Relaxed structures from a DFT study of atomic Cl on the Cu(110) surface; 1.8 Cl atoms/nm²

They can include metastable forms, forms that only their symmetry keeps from distorting, and reference structures, such as a clean host or a free molecule. Many lattices were held, and may come from another functional. Learned potentials proposed many of the starting structures, and made any amorphous part.

A slab (1 Cl and 54 Cu atoms), relaxed in rev-vdW-DF2 with the first 18 atoms held:
55
Lattice="7.6515 0 0 -2.5505 7.2139 0 0 0 23.7" pbc="T T F"
Cu 0 0 5.5
Cu 3.401 1.202 5.5
Cu -0.85 2.405 5.5
Cu 2.551 3.607 5.5
Cu -1.7 4.809 5.5
Cu 1.7 6.012 5.5
Cu 5.526 0.601 6.775
Cu 1.275 1.803 6.775
Cu 4.676 3.006 6.775
Cu 0.425 4.208 6.775
Cu 3.826 5.41 6.775
Cu -0.425 6.613 6.775
Cu 0 0 8.05
Cu 3.401 1.202 8.05
Cu -0.85 2.405 8.05
Cu 2.551 3.607 8.05
Cu -1.7 4.809 8.05
Cu 1.7 6.012 8.05
Cu 5.526 0.601 9.33
Cu 1.276 1.806 9.331
Cu 4.675 3.003 9.331
Cu 0.425 4.209 9.33
Cu 3.825 5.411 9.328
Cu -0.424 6.612 9.328
Cu 0.002 0 10.612
Cu 3.4 1.2 10.627
Cu -0.85 2.405 10.617
Cu 2.551 3.608 10.627
Cu 5.949 4.808 10.612
Cu 1.701 6.012 10.617
Cu 5.523 0.6 11.891
Cu 1.285 1.806 11.895
Cu 4.666 3.003 11.895
Cu 0.429 4.211 11.891
Cu 3.822 5.411 11.891
Cu -0.422 6.612 11.891
Cu 3.402 1.201 13.219
Cu -0.85 2.406 13.16
Cu 2.549 3.609 13.219
Cu -1.695 4.814 13.161
Cu 1.701 6.013 13.159
Cu 5.096 7.21 13.161
Cu 5.517 0.606 14.474
Cu 1.272 1.802 14.455
Cu 4.68 3.009 14.455
Cu 0.436 4.206 14.474
Cu 3.82 5.401 14.474
Cu -0.419 6.623 14.474
Cu -0.849 2.406 15.629
Cu -1.693 4.813 15.628
Cu 1.701 6.012 15.623
Cu 5.094 7.212 15.629
Cu 3.407 1.181 15.755
Cu 2.545 3.628 15.755
Cl 2.978 2.404 17.61

A slab (1 Cl and 54 Cu atoms), relaxed in rev-vdW-DF2 with the first 18 atoms held:
55
Lattice="7.6515 0 0 -2.5505 7.2139 0 0 0 23.7" pbc="T T F"
Cu 0 0 5.5
Cu 3.401 1.202 5.5
Cu -0.85 2.405 5.5
Cu 2.551 3.607 5.5
Cu -1.7 4.809 5.5
Cu 1.7 6.012 5.5
Cu 5.526 0.601 6.775
Cu 1.275 1.803 6.775
Cu 4.676 3.006 6.775
Cu 0.425 4.208 6.775
Cu 3.826 5.41 6.775
Cu -0.425 6.613 6.775
Cu 0 0 8.05
Cu 3.401 1.202 8.05
Cu -0.85 2.405 8.05
Cu 2.551 3.607 8.05
Cu -1.7 4.809 8.05
Cu 1.7 6.012 8.05
Cu 5.526 0.6 9.324
Cu 1.275 1.803 9.322
Cu 4.676 3.007 9.324
Cu 0.425 4.21 9.325
Cu 3.826 5.41 9.326
Cu -0.425 6.611 9.325
Cu 3.403 1.201 10.603
Cu 6.799 2.406 10.603
Cu 2.55 3.608 10.604
Cu 5.946 4.808 10.619
Cu 1.706 6.013 10.619
Cu -2.55 7.213 10.604
Cu 5.526 0.599 11.882
Cu 1.275 1.803 11.87
Cu 4.676 3.008 11.882
Cu 0.419 4.211 11.871
Cu 3.826 5.41 11.887
Cu -0.419 6.61 11.871
Cu 3.422 1.216 13.146
Cu 6.78 2.391 13.147
Cu 2.568 3.612 13.146
Cu 5.084 7.208 13.146
Cu 5.934 4.812 13.199
Cu 1.719 6.009 13.199
Cu 1.275 1.803 14.428
Cu 0.433 4.177 14.376
Cu -0.432 6.643 14.377
Cu 5.499 0.569 14.497
Cu 4.703 3.037 14.496
Cu 3.826 5.41 14.527
Cu 0.009 0.018 15.611
Cu 3.388 1.223 15.608
Cu -0.838 2.383 15.608
Cu 2.542 3.588 15.611
Cu -1.612 4.842 15.732
Cu 1.612 5.978 15.732
Cl 0 5.411 17.324

A slab (1 Cl and 54 Cu atoms), relaxed in rev-vdW-DF2 with the first 18 atoms held:
55
Lattice="7.6515 0 0 -2.5505 7.2139 0 0 0 23.7" pbc="T T F"
Cu 0 0 5.5
Cu 3.401 1.202 5.5
Cu -0.85 2.405 5.5
Cu 2.551 3.607 5.5
Cu -1.7 4.809 5.5
Cu 1.7 6.012 5.5
Cu 5.526 0.601 6.775
Cu 1.275 1.803 6.775
Cu 4.676 3.006 6.775
Cu 0.425 4.208 6.775
Cu 3.826 5.41 6.775
Cu -0.425 6.613 6.775
Cu 0 0 8.05
Cu 3.401 1.202 8.05
Cu -0.85 2.405 8.05
Cu 2.551 3.607 8.05
Cu -1.7 4.809 8.05
Cu 1.7 6.012 8.05
Cu 5.526 0.607 9.331
Cu 1.276 1.804 9.342
Cu 4.676 3.005 9.325
Cu 0.424 4.207 9.342
Cu 3.826 5.405 9.331
Cu -0.425 6.612 9.285
Cu 7.628 0.005 10.61
Cu 3.416 1.221 10.613
Cu -0.85 2.405 10.637
Cu 2.551 3.606 10.637
Cu 5.936 4.788 10.612
Cu 1.724 6.006 10.61
Cu -0.426 6.612 11.69
Cu 5.523 0.612 11.905
Cu 1.272 1.813 11.911
Cu 4.677 3.003 11.912
Cu 0.431 4.193 11.907
Cu 3.831 5.398 11.904
Cu 7.569 0.034 13.191
Cu 3.44 1.278 13.193
Cu -0.785 2.422 13.244
Cu 2.491 3.582 13.244
Cu 5.911 4.726 13.189
Cu 1.789 5.972 13.188
Cl -0.419 6.597 13.996
Cu 5.525 0.604 14.499
Cu 4.679 3.006 14.497
Cu 3.829 5.405 14.502
Cu 1.269 1.805 14.736
Cu 0.438 4.191 14.726
Cu 6.726 2.38 15.743
Cu 2.628 3.629 15.742
Cu 3.545 1.27 15.84
Cu 5.816 4.745 15.841
Cu 1.855 6.046 15.854
Cu 4.941 7.179 15.853
Cu -0.43 6.631 16.66

A slab (1 Cl and 54 Cu atoms), relaxed in rev-vdW-DF2 with the first 18 atoms held:
55
Lattice="7.6515 0 0 -2.5505 7.2139 0 0 0 23.7" pbc="T T F"
Cu 0 0 5.5
Cu 3.401 1.202 5.5
Cu -0.85 2.405 5.5
Cu 2.551 3.607 5.5
Cu -1.7 4.809 5.5
Cu 1.7 6.012 5.5
Cu 5.526 0.601 6.775
Cu 1.275 1.803 6.775
Cu 4.676 3.006 6.775
Cu 0.425 4.208 6.775
Cu 3.826 5.41 6.775
Cu -0.425 6.613 6.775
Cu 0 0 8.05
Cu 3.401 1.202 8.05
Cu -0.85 2.405 8.05
Cu 2.551 3.607 8.05
Cu -1.7 4.809 8.05
Cu 1.7 6.012 8.05
Cu 5.528 0.602 9.307
Cu 1.278 1.811 9.335
Cu 4.682 3.023 9.336
Cu -0.422 6.61 9.31
Cu 0.422 4.2 9.361
Cu 3.81 5.398 9.361
Cu 3.423 1.204 10.508
Cu 7.646 0.008 10.583
Cu -0.817 2.376 10.598
Cu -1.684 4.9 10.578
Cu 1.669 5.984 10.609
Cu 2.572 3.583 10.672
Cu 5.483 0.497 11.822
Cu 1.313 1.88 11.904
Cu -0.384 6.743 11.884
Cu 0.506 4.311 12.01
Cu 3.693 5.363 11.958
Cl 5.708 3.52 12.508
Cu 3.682 1.8 12.827
Cu 7.568 0.059 13.024
Cu 1.5 6.193 13.428
Cu 2.227 3.669 13.688
Cu 0.021 2.443 13.97
Cu -1.019 5.549 13.98
Cu 1.994 0.797 14.128
Cu 5.538 0.844 14.336
Cu 3.809 5.609 14.41
Cu 4.664 3.27 14.571
Cu 7.569 0.183 15.565
Cu 0.493 4.418 15.582
Cu 3.718 1.499 15.868
Cu 2.087 6.372 15.95
Cu 1.338 2.131 16.085
Cu 6.435 2.485 16.051
Cu 2.957 4.012 16.094
Cu 5.573 4.92 16.1
Cu -0.328 6.731 16.167

A slab (1 Cl and 54 Cu atoms), relaxed in rev-vdW-DF2 with the first 18 atoms held:
55
Lattice="7.6515 0 0 -2.5505 7.2139 0 0 0 23.7" pbc="T T F"
Cu 0 0 5.5
Cu 3.401 1.202 5.5
Cu -0.85 2.405 5.5
Cu 2.551 3.607 5.5
Cu -1.7 4.809 5.5
Cu 1.7 6.012 5.5
Cu 5.526 0.601 6.775
Cu 1.275 1.803 6.775
Cu 4.676 3.006 6.775
Cu 0.425 4.208 6.775
Cu 3.826 5.41 6.775
Cu -0.425 6.613 6.775
Cu 0 0 8.05
Cu 3.401 1.202 8.05
Cu -0.85 2.405 8.05
Cu 2.551 3.607 8.05
Cu -1.7 4.809 8.05
Cu 1.7 6.012 8.05
Cu 5.535 0.601 9.325
Cu 1.272 1.8 9.33
Cu 4.679 3.007 9.331
Cu 0.417 4.208 9.325
Cu 3.828 5.411 9.332
Cu -0.427 6.609 9.332
Cu 0.002 0.001 10.626
Cu 3.41 1.185 10.601
Cu -0.849 2.404 10.578
Cu 2.541 3.619 10.601
Cu 5.949 4.804 10.626
Cu 1.701 6.01 10.606
Cu 5.498 0.559 11.865
Cu 1.326 1.795 11.851
Cu 4.622 3.01 11.852
Cu 0.454 4.246 11.865
Cu 3.842 5.419 11.922
Cu -0.441 6.6 11.922
Cu 3.384 1.176 13.164
Cu 2.559 3.629 13.163
Cu -1.711 4.842 13.218
Cu 1.701 6.012 13.182
Cu -2.538 7.184 13.217
Cl 6.788 2.399 13.409
Cu 5.463 0.51 14.504
Cu 1.372 1.782 14.491
Cu 4.571 3.032 14.487
Cu 0.486 4.304 14.499
Cu 3.902 5.437 14.588
Cu -0.505 6.588 14.593
Cu 3.401 1.194 15.711
Cu 2.548 3.62 15.711
Cu 1.701 6.014 15.724
Cu -0.076 0.234 15.795
Cu 6.02 4.57 15.794
Cu 5.67 2.01 16.421
Cu 0.27 2.814 16.417
